Relaxed structures from a DFT study of one Ir atom on free-standing monolayer 1T-PtS2 with one S vacancy in the upper face

They can include metastable forms and reference structures, such as a clean host or a free molecule. Learned potentials proposed many of the starting structures, and made any amorphous part.

A slab (IrPt16S31, net moment 3 μB), relaxed in r2SCAN+rVV10:
48
Lattice="14.0943 0 0 -7.0471 12.206 0 0 0 16" pbc="T T F"
Ir 11.198 0.599 6.199
S 10.007 2.369 6.693
S 2.348 11.557 6.765
S 0.024 1.991 7.18
S 6.927 2.048 7.181
S -1.756 5.087 7.152
S 1.761 5.072 7.19
S 5.251 5.081 7.213
S 8.734 5.143 7.181
S -3.542 8.122 7.247
S 3.54 8.127 7.165
S 7.072 8.075 7.233
S -0.024 8.153 7.216
S 5.395 11.147 7.191
S -5.256 11.154 7.226
S 3.521 2.004 7.255
S -1.771 11.166 7.259
Pt 8.778 1.08 8.312
Pt 1.743 0.973 8.416
Pt -0.01 4.052 8.408
Pt 7.006 4.072 8.449
Pt 10.553 4.055 8.35
Pt 1.764 7.128 8.421
Pt 7.105 10.137 8.414
Pt 3.576 10.195 8.355
Pt 12.501 0.937 8.467
Pt 5.262 0.997 8.5
Pt 3.494 4.042 8.466
Pt -1.771 7.097 8.461
Pt 5.278 7.124 8.456
Pt 8.799 7.118 8.514
Pt -3.52 10.14 8.509
Pt -0.015 10.157 8.478
S 10.618 0.058 9.582
S 8.789 3.05 9.638
S 12.305 2.976 9.574
S 1.803 9.21 9.602
S 0.081 12.187 9.648
S 1.707 2.999 9.686
S 5.268 3.049 9.731
S 10.572 6.019 9.699
S 0.01 6.083 9.668
S 3.508 6.101 9.681
S 7.02 6.088 9.734
S 5.29 9.175 9.693
S -3.581 12.178 9.747
S -1.864 9.049 9.801
S 8.801 9.156 9.773

A slab (IrPt16S31, net moment 1 μB), relaxed in r2SCAN+rVV10:
48
Lattice="14.0943 0 0 -7.0471 12.206 0 0 0 16" pbc="T T F"
Ir 14.092 0.001 5.944
S -0.002 1.856 7.33
S -5.442 11.28 7.331
S 5.439 11.28 7.33
S 3.544 2.049 7.514
S 7.045 2.041 7.546
S 10.546 2.048 7.514
S -1.762 5.094 7.529
S 1.758 5.094 7.529
S 5.288 5.085 7.546
S 8.802 5.084 7.546
S -3.519 8.137 7.529
S -0.002 8.138 7.538
S 3.515 8.137 7.529
S 7.045 8.113 7.514
S -1.759 11.185 7.529
S 1.755 11.185 7.529
Pt 1.71 0.99 8.665
Pt 12.38 0.99 8.665
Pt 7.045 10.23 8.665
Pt 5.262 1.015 8.779
Pt 8.828 1.015 8.779
Pt -0.002 4.074 8.754
Pt 3.507 4.053 8.779
Pt 7.045 4.07 8.801
Pt 10.583 4.053 8.779
Pt -1.761 7.123 8.789
Pt 1.757 7.123 8.789
Pt 5.291 7.142 8.779
Pt 8.799 7.142 8.779
Pt -3.522 10.171 8.753
Pt -0.002 10.169 8.789
Pt 3.517 10.17 8.754
S 7.045 0.01 10.018
S -1.72 2.986 9.973
S 1.715 2.986 9.973
S 5.271 3.046 10.038
S 8.819 3.046 10.038
S 3.529 6.1 10.018
S 7.045 6.118 10.038
S 10.561 6.1 10.018
S -5.323 9.227 9.973
S 5.319 9.228 9.974
S -3.605 12.202 9.973
S 3.601 12.202 9.973
S -0.002 6.149 10.056
S -1.726 9.134 10.056
S 1.721 9.134 10.056

A slab (IrPt16S31, net moment 3 μB), relaxed in r2SCAN+rVV10:
48
Lattice="14.0943 0 0 -7.0471 12.206 0 0 0 16" pbc="T T F"
S -0.002 2.032 6.693
S 7.045 2.035 6.712
S 3.579 2.069 6.665
S 10.511 2.068 6.666
S -1.766 5.086 6.709
S 1.761 5.086 6.709
S 5.283 5.087 6.712
S 8.807 5.087 6.712
S -3.528 8.138 6.709
S -0.002 8.138 6.708
S 3.523 8.138 6.709
S 7.045 8.072 6.665
S -5.291 11.192 6.693
S -1.764 11.192 6.709
S 1.76 11.192 6.709
S 5.286 11.192 6.693
Pt 1.781 1.03 7.91
Pt 12.309 1.03 7.911
Pt -0.002 4.067 7.949
Pt 7.045 10.148 7.91
Pt -3.528 10.174 7.949
Pt 3.524 10.174 7.949
Pt 5.282 1.019 7.959
Pt 8.807 1.019 7.959
Pt 3.522 4.069 7.959
Pt 7.045 4.07 7.956
Pt 10.568 4.069 7.959
Pt -1.765 7.121 7.957
Pt 1.76 7.121 7.957
Pt 5.284 7.122 7.959
Pt 8.806 7.122 7.959
Pt -0.002 10.173 7.957
S 3.499 0.003 9.194
S 10.591 0.002 9.194
S 1.75 3.033 9.194
S 12.34 3.033 9.194
S 5.283 3.053 9.207
S 8.807 3.053 9.207
S -3.523 6.106 9.211
S -0.002 6.101 9.203
S 3.519 6.106 9.211
S 7.045 6.104 9.207
S -1.767 9.157 9.203
S 1.763 9.157 9.203
S 5.296 9.174 9.194
S 8.794 9.174 9.194
S -0.002 12.204 9.211
Ir 14.092 0.001 9.335

A slab (IrPt16S31, net moment 3 μB), relaxed in r2SCAN+rVV10:
48
Lattice="14.0943 0 0 -7.0471 12.206 0 0 0 16" pbc="T T F"
S -5.15 11.33 6.31
S -0.021 2.066 6.469
S 3.6 2.11 6.503
S -1.786 11.235 6.514
S 7.072 2.073 6.591
S 10.544 2.052 6.566
S -1.778 5.121 6.555
S 1.771 5.127 6.56
S 8.781 5.134 6.625
S 5.322 5.152 6.629
S -3.561 8.143 6.594
S -0.004 8.154 6.56
S 1.825 11.223 6.571
S 3.539 8.162 6.67
S 7.05 8.196 6.703
S 5.351 11.16 6.657
Ir 7.265 10.371 7.378
Pt 1.727 1.045 7.629
Pt 12.402 1.014 7.732
Pt 5.271 1.048 7.801
Pt 8.842 1.037 7.845
Pt -0.007 4.087 7.765
Pt 3.515 4.08 7.812
Pt 10.581 4.069 7.817
Pt -1.771 7.144 7.818
Pt 1.743 7.139 7.847
Pt -3.562 10.213 7.774
Pt -0.01 10.21 7.77
Pt 7.052 4.096 7.88
Pt 8.826 7.152 7.929
Pt 3.523 10.182 7.914
Pt 5.254 7.161 7.968
S 7.039 0.018 9.045
S 3.437 0.053 8.982
S -1.723 3.027 9.013
S 1.72 3.005 8.99
S -1.78 9.219 9.021
S 10.654 0.045 9.088
S 5.267 3.058 9.08
S 8.831 3.064 9.098
S -3.491 6.079 9.087
S -0.02 6.104 9.055
S 3.472 6.068 9.108
S 1.681 9.191 9.082
S 7.05 6.123 9.174
S -4.923 9.046 9.396
S 4.834 8.991 9.511
Pt 6.976 9.549 9.69

A slab (IrPt16S31, net moment 3 μB), relaxed in r2SCAN+rVV10:
48
Lattice="14.0943 0 0 -7.0471 12.206 0 0 0 16" pbc="T T F"
S -4.909 11.167 6.542
S 4.905 11.167 6.541
Ir 7.046 10.429 6.616
S 7.045 8.231 6.7
S -0.002 1.911 6.799
S 3.577 2.046 6.864
S 10.513 2.046 6.864
S 7.045 2.059 6.917
S -1.762 5.043 6.897
S 1.758 5.043 6.896
S 5.275 5.137 6.933
S 8.815 5.136 6.933
S -3.496 8.125 6.899
S 3.492 8.125 6.898
S -1.705 11.156 6.929
S 1.701 11.157 6.928
S -0.002 8.105 6.957
Pt 1.74 0.858 7.992
Pt 12.35 0.858 7.992
Pt -0.002 3.965 8.093
Pt 3.52 4.041 8.148
Pt 10.57 4.041 8.148
Pt 5.312 7.223 8.126
Pt 8.778 7.223 8.126
Pt -3.485 10.154 8.13
Pt 3.481 10.154 8.13
Pt 5.284 1.008 8.152
Pt 8.807 1.008 8.152
Pt 7.045 4.105 8.162
Pt -1.764 7.07 8.17
Pt 1.76 7.07 8.169
Pt -0.002 10.132 8.221
Pt 7.046 10.979 8.998
S 1.733 2.879 9.308
S 12.358 2.879 9.308
S -3.561 12.181 9.343
S 3.557 12.181 9.343
S 5.288 3.051 9.394
S 8.802 3.051 9.394
S -0.002 5.998 9.388
S 3.556 6.096 9.39
S 10.534 6.096 9.39
S 7.045 6.193 9.373
S -5.317 9.315 9.391
S 5.312 9.315 9.39
S -0.002 12.203 9.421
S -1.786 9.094 9.458
S 1.782 9.094 9.458

A slab (IrPt16S31, net moment 3 μB), relaxed in r2SCAN+rVV10:
48
Lattice="14.0943 0 0 -7.0471 12.206 0 0 0 16" pbc="T T F"
S -5.213 10.778 6.247
S 5.21 10.78 6.247
S -0.003 1.774 6.474
S 7.045 7.919 6.652
S -3.515 8.01 6.703
S 3.511 8.011 6.703
S -1.756 11.236 6.669
S 1.752 11.236 6.669
S 7.045 2.061 6.835
S -0.002 8.19 6.831
S 3.42 2.13 6.871
S 10.669 2.13 6.871
S 5.203 4.97 6.917
S 8.887 4.97 6.918
S -1.658 5.131 7.126
S 1.653 5.131 7.125
Pt 1.734 0.609 7.417
Pt 12.355 0.61 7.418
Pt 7.045 10.138 7.605
Pt -3.538 10.119 7.812
Pt 3.534 10.12 7.811
Pt 5.222 1.037 8
Pt 8.867 1.038 8
Pt 5.29 7.087 8.009
Pt 8.8 7.087 8.01
Pt -0.002 10.266 7.977
Pt 7.045 4.032 8.135
Pt -1.776 7.26 8.144
Pt 1.772 7.261 8.143
Pt 3.435 4.07 8.267
Pt 10.655 4.07 8.267
Ir -0.002 2.011 8.712
Pt -0.002 4.54 8.72
S 5.359 9.236 9.044
S 8.731 9.236 9.044
S -3.707 12.144 9.02
S 3.702 12.144 9.022
S 7.045 0.06 9.207
S 7.045 6.114 9.317
S -1.812 9.35 9.252
S 1.809 9.35 9.251
S 5.262 2.996 9.374
S 8.827 2.996 9.375
S -3.547 6.212 9.399
S 3.543 6.212 9.398
S -0.002 6.672 9.587
S -1.664 3.275 9.753
S 1.66 3.275 9.752

A slab (IrPt16S31, net moment 3 μB), relaxed in r2SCAN+rVV10:
48
Lattice="14.0943 0 0 -7.0471 12.206 0 0 0 16" pbc="T T F"
S 0.038 1.379 6.418
S 10.2 2.361 6.457
S -1.861 5.09 6.678
Ir 12.461 2.775 6.77
S 5.293 10.988 6.775
S 3.575 2.06 6.877
S 7.007 2.07 6.889
S 5.254 5.096 6.92
S 1.727 5.171 6.914
S 8.694 5.21 6.907
S 3.528 8.117 6.899
S 7.071 8.058 6.924
S -5.25 11.11 6.888
S -1.754 11.207 6.931
S 1.772 11.193 6.871
S -3.497 8.125 6.994
S -0.003 8.161 6.979
Pt 1.73 0.999 7.966
Pt 8.876 1.067 8.047
Pt 10.457 4.181 8.047
Pt 12.674 0.588 8.135
Pt 3.472 4.065 8.144
Pt 3.535 10.16 8.108
Pt 7.052 10.165 8.087
Pt 5.281 1.039 8.168
Pt 7.007 4.094 8.161
Pt -0.041 4.272 8.202
Pt 5.284 7.133 8.179
Pt 1.779 7.167 8.203
Pt 8.802 7.155 8.24
Pt -3.505 10.185 8.199
Pt 0.023 10.218 8.183
Pt -1.715 7.155 8.285
S 12.398 2.849 9.137
S 1.625 3.008 9.232
S 10.697 0.026 9.28
S 8.821 3.073 9.334
S 3.453 0.052 9.385
S 7.138 0.067 9.377
S 5.247 3.068 9.405
S 3.518 6.099 9.415
S -1.736 9.188 9.447
S 1.79 9.223 9.441
S 5.303 9.196 9.381
S -3.511 6.092 9.474
S 7.024 6.113 9.453
S -5.303 9.234 9.451
S 0.074 6.269 9.582

A slab (IrPt16S31, net moment 3 μB), relaxed in r2SCAN+rVV10:
48
Lattice="14.0943 0 0 -7.0471 12.206 0 0 0 16" pbc="T T F"
S -0.001 2.115 6.418
S 3.63 2.136 6.541
S 10.458 2.138 6.537
S 7.044 2.087 6.635
S -1.796 5.144 6.58
S 1.792 5.143 6.581
S -0.002 8.164 6.577
S -1.834 11.232 6.582
S 1.828 11.232 6.58
S 5.331 5.166 6.734
S 8.759 5.166 6.733
S -3.588 8.145 6.746
S 3.585 8.144 6.745
S -5.382 11.173 6.698
S 5.376 11.176 6.69
S 7.046 8.297 7.223
Pt 1.765 1.085 7.631
Pt 12.323 1.087 7.627
Pt -0.002 4.106 7.763
Pt -0.002 10.218 7.791
Pt 5.27 1.054 7.855
Pt 8.819 1.055 7.853
Pt 3.513 4.09 7.868
Pt 10.577 4.09 7.867
Pt -1.751 7.147 7.874
Pt 1.747 7.147 7.874
Pt -3.555 10.201 7.936
Pt 3.551 10.202 7.932
Pt 7.045 4.085 7.967
Pt 5.22 7.102 8.128
Pt 8.871 7.102 8.128
Ir 7.041 11.343 8.147
S -1.71 3.026 8.991
S 1.705 3.026 8.993
S 7.045 0.011 9.085
S 3.437 0.095 9.057
S 10.653 0.096 9.054
S 8.838 3.049 9.15
S -0.002 6.102 9.078
S -1.697 9.208 9.093
S 1.695 9.209 9.092
S 5.253 3.049 9.151
S -3.408 6.047 9.195
S 3.404 6.048 9.194
S 7.045 6.037 9.361
Pt 7.047 9.275 9.474
S -4.809 8.984 9.582
S 4.806 8.987 9.579

A slab (IrPt16S31, net moment 3 μB), relaxed in r2SCAN+rVV10:
48
Lattice="14.0943 0 0 -7.0471 12.206 0 0 0 16" pbc="T T F"
Ir 7.035 9.893 6.236
S 7.035 7.826 6.89
S 7.036 2.022 7.235
S -0.012 2.064 7.203
S 3.516 2.053 7.233
S 10.554 2.053 7.233
S -1.776 5.098 7.224
S 1.753 5.098 7.224
S 5.266 5.05 7.207
S 8.804 5.05 7.207
S -3.553 8.149 7.195
S -0.012 8.142 7.212
S 3.529 8.149 7.196
S -1.797 11.197 7.212
S 1.773 11.197 7.212
S -5.436 11.158 7.285
S 5.413 11.158 7.286
Pt 1.683 1.031 8.419
Pt 12.388 1.031 8.419
Pt 5.295 7.139 8.422
Pt 8.776 7.139 8.422
Pt 5.243 1.012 8.48
Pt 8.828 1.012 8.48
Pt -0.012 4.089 8.467
Pt 3.5 4.063 8.482
Pt 7.035 4.059 8.472
Pt 10.571 4.063 8.481
Pt -1.782 7.136 8.462
Pt 1.758 7.136 8.463
Pt -3.571 10.159 8.456
Pt -0.012 10.182 8.452
Pt 3.548 10.159 8.456
Pt 7.035 10.393 8.871
S 3.428 -0.001 9.697
S 7.035 0.003 9.704
S 10.643 -0.001 9.697
S -1.745 3.046 9.722
S 1.721 3.046 9.722
S 5.268 3.049 9.727
S 8.803 3.049 9.727
S -0.012 6.131 9.711
S 3.532 6.129 9.704
S 7.035 6.118 9.678
S 10.539 6.129 9.703
S -1.793 9.183 9.687
S 1.769 9.183 9.688
S 5.278 9.142 9.764
S 8.793 9.142 9.764

A slab (IrPt16S31, net moment 3 μB), relaxed in r2SCAN+rVV10:
48
Lattice="14.0943 0 0 -7.0471 12.206 0 0 0 16" pbc="T T F"
Pt 11.93 0.815 6.421
S 5.397 10.811 6.565
S 10.293 2.343 6.689
S 1.826 11.269 6.948
S -1.738 5.129 7.038
S 3.546 8.133 7.006
S 7.095 8.114 7.037
S 0.04 8.177 7.024
S -5.23 11.235 6.973
S -1.715 11.245 7.031
S -0.145 1.932 7.094
S 3.525 2.052 7.103
S 7.057 2.07 7.079
S 1.753 5.08 7.081
S 5.276 5.098 7.084
S 8.794 5.179 7.063
S -3.497 8.174 7.056
Pt 3.621 10.238 8.14
Pt 7.111 10.268 8.141
Pt 8.905 1.098 8.219
Pt 0.071 10.232 8.24
Pt 1.674 0.963 8.283
Pt 5.307 1.052 8.316
Pt -0.04 4.066 8.308
Pt 3.5 4.065 8.346
Pt 7.055 4.111 8.316
Pt 10.591 4.114 8.251
Pt -1.723 7.168 8.287
Pt 1.793 7.152 8.28
Pt 5.317 7.168 8.289
Pt 8.836 7.183 8.336
Pt -3.483 10.227 8.263
Ir 12.884 0.913 8.87
S 10.792 0.066 9.373
S 5.357 9.279 9.436
S 3.507 0.029 9.527
S 7.152 0.043 9.51
S 12.323 3.005 9.529
S 8.858 3.093 9.511
S 0.027 6.139 9.535
S 3.544 6.142 9.542
S -1.697 9.219 9.512
S 1.864 9.25 9.467
S -5.289 9.304 9.517
S 1.7 2.998 9.561
S 5.299 3.079 9.579
S -3.469 6.145 9.566
S 7.063 6.153 9.566

A slab (IrPt16S31, net moment 3 μB), relaxed in r2SCAN+rVV10:
48
Lattice="14.0943 0 0 -7.0471 12.206 0 0 0 16" pbc="T T F"
S 9.945 1.687 6.245
Ir 11.747 2.681 6.607
S 0.01 2.035 7.119
S 6.94 2.058 7.117
S -1.713 5.033 7.114
S 1.715 11.078 7.099
S 5.33 11.219 7.137
S 3.583 2.061 7.185
S 1.798 5.085 7.183
S 5.315 5.107 7.197
S 8.875 5.121 7.2
S -0.002 8.126 7.208
S 3.551 8.123 7.176
S 7.078 8.137 7.203
S -3.504 8.154 7.229
S -5.258 11.193 7.184
S -1.761 11.19 7.221
Pt 8.792 0.99 8.205
Pt 1.786 0.998 8.363
Pt 12.469 0.955 8.427
Pt 0.051 4.055 8.43
Pt 3.551 4.068 8.443
Pt 7.087 4.073 8.405
Pt 1.786 7.12 8.433
Pt 5.318 7.151 8.446
Pt 3.538 10.184 8.361
Pt 7.062 10.236 8.377
Pt 5.277 1.019 8.465
Pt 10.666 4.134 8.465
Pt -1.752 7.134 8.476
Pt 8.82 7.153 8.469
Pt -3.515 10.184 8.474
Pt 0.003 10.16 8.453
S 10.597 0.066 9.484
S 8.9 2.976 9.5
S 5.312 9.239 9.648
S 3.473 0.012 9.702
S 7.098 0.019 9.676
S -1.689 2.995 9.696
S 1.774 3.011 9.663
S 5.329 3.069 9.683
S 0.027 6.085 9.686
S 3.555 6.114 9.679
S 7.075 6.098 9.692
S -5.31 9.221 9.708
S -1.757 9.155 9.731
S 1.8 9.164 9.661
S -3.538 6.152 9.755

A slab (IrPt16S31, net moment 3 μB), relaxed in r2SCAN+rVV10:
48
Lattice="14.0943 0 0 -7.0471 12.206 0 0 0 16" pbc="T T F"
S 7.035 6.904 5.79
Pt 7.045 8.324 7.392
S -0.002 2.136 7.695
S 3.519 2.142 7.713
S 7.046 2.122 7.684
S 10.571 2.143 7.715
S -1.762 5.178 7.688
S 1.758 5.178 7.686
S 5.278 5.155 7.658
S 8.815 5.154 7.66
S -3.532 8.24 7.664
S -0.002 8.236 7.688
S 3.529 8.241 7.664
S -5.287 11.327 7.67
S -1.765 11.3 7.678
S 1.761 11.3 7.679
S 5.283 11.328 7.672
Ir 7.045 10.317 8.814
Pt 1.736 1.126 8.901
Pt 5.265 1.117 8.937
Pt 8.825 1.117 8.939
Pt 12.354 1.128 8.903
Pt -0.002 4.172 8.939
Pt 3.513 4.158 8.944
Pt 7.045 4.163 8.915
Pt 10.578 4.159 8.947
Pt -1.77 7.225 8.924
Pt 1.766 7.225 8.923
Pt 5.27 7.201 8.907
Pt 8.82 7.2 8.907
Pt -3.538 10.28 8.907
Pt -0.002 10.276 8.923
Pt 3.533 10.281 8.909
S 7.045 6.209 10.133
S -5.352 9.293 10.088
S 5.348 9.293 10.089
S 3.473 0.095 10.172
S 7.045 0.105 10.165
S 10.617 0.095 10.174
S -1.724 3.13 10.21
S 1.72 3.129 10.209
S 5.288 3.158 10.188
S 8.801 3.158 10.189
S -3.533 6.212 10.169
S -0.001 6.211 10.185
S 3.53 6.211 10.167
S -1.768 9.255 10.17
S 1.764 9.255 10.17

A slab (IrPt16S31, net moment 3 μB), relaxed in r2SCAN+rVV10:
48
Lattice="14.0943 0 0 -7.0471 12.206 0 0 0 16" pbc="T T F"
S 5.151 11.344 6.309
S 0.021 2.081 6.467
S 10.495 2.125 6.501
S 1.787 11.249 6.512
S 3.551 2.067 6.563
S 7.024 2.088 6.588
S -1.771 5.142 6.558
S 1.778 5.135 6.553
S 5.314 5.148 6.623
S 8.774 5.166 6.627
S 0.004 8.169 6.558
S 3.562 8.157 6.591
S -1.824 11.237 6.569
S -3.538 8.176 6.668
S 7.046 8.21 6.702
S -5.351 11.174 6.654
Ir 6.83 10.382 7.378
Pt 12.368 1.059 7.627
Pt 1.692 1.029 7.73
Pt 5.252 1.052 7.842
Pt 8.824 1.063 7.799
Pt 0.008 4.102 7.763
Pt 3.513 4.083 7.814
Pt 10.58 4.095 7.811
Pt -1.742 7.153 7.845
Pt 1.772 7.158 7.816
Pt 0.011 10.224 7.769
Pt 3.563 10.229 7.771
Pt 7.043 4.11 7.877
Pt 5.27 7.166 7.927
Pt -3.523 10.197 7.911
Pt 8.841 7.175 7.967
S 7.056 0.033 9.042
S 10.658 0.068 8.98
S -1.719 3.019 8.988
S 1.724 3.042 9.011
S 1.781 9.234 9.02
S 3.441 0.06 9.085
S 5.264 3.078 9.095
S 8.828 3.072 9.078
S -3.471 6.082 9.107
S 0.021 6.119 9.053
S 3.492 6.093 9.085
S -1.681 9.206 9.08
S 7.044 6.136 9.172
S 4.926 9.062 9.393
S -4.831 9.005 9.511
Pt 7.121 9.564 9.691

A slab (IrPt16S31, net moment 3 μB), relaxed in r2SCAN+rVV10:
48
Lattice="14.0943 0 0 -7.0471 12.206 0 0 0 16" pbc="T T F"
S -0.003 2.689 6.213
Ir -0.002 0.649 6.727
S -1.84 5.127 7.144
S 1.835 5.127 7.144
S -5.28 11.141 7.093
S 5.276 11.142 7.094
S 3.557 1.955 7.221
S 7.045 2.003 7.226
S 10.533 1.954 7.222
S 5.296 5.041 7.239
S 8.794 5.041 7.239
S 7.045 8.014 7.188
S -3.521 8.102 7.253
S -0.002 8.092 7.271
S 3.516 8.102 7.253
S -1.746 11.124 7.264
S 1.741 11.125 7.264
Pt -0.002 4.039 8.21
Pt 7.045 10.164 8.348
Pt 1.866 0.842 8.422
Pt 12.224 0.842 8.423
Pt 3.507 3.996 8.434
Pt 10.583 3.996 8.434
Pt 5.299 0.966 8.492
Pt 8.791 0.966 8.492
Pt 7.045 4.029 8.492
Pt -1.767 7.071 8.503
Pt 1.763 7.071 8.503
Pt 5.29 7.089 8.486
Pt 8.8 7.089 8.486
Pt -3.505 10.118 8.511
Pt -0.002 10.114 8.531
Pt 3.5 10.118 8.511
S -1.651 2.925 9.511
S 1.647 2.925 9.511
S 5.265 3.005 9.726
S 8.825 3.005 9.727
S -0.002 5.97 9.705
S 3.528 6.027 9.712
S 10.562 6.028 9.712
S 7.045 6.065 9.737
S 5.34 9.17 9.686
S 8.75 9.169 9.686
S -1.757 9.1 9.782
S 1.753 9.1 9.782
S -3.468 12.148 9.786
S 3.464 12.147 9.787
S -0.002 12.162 9.763
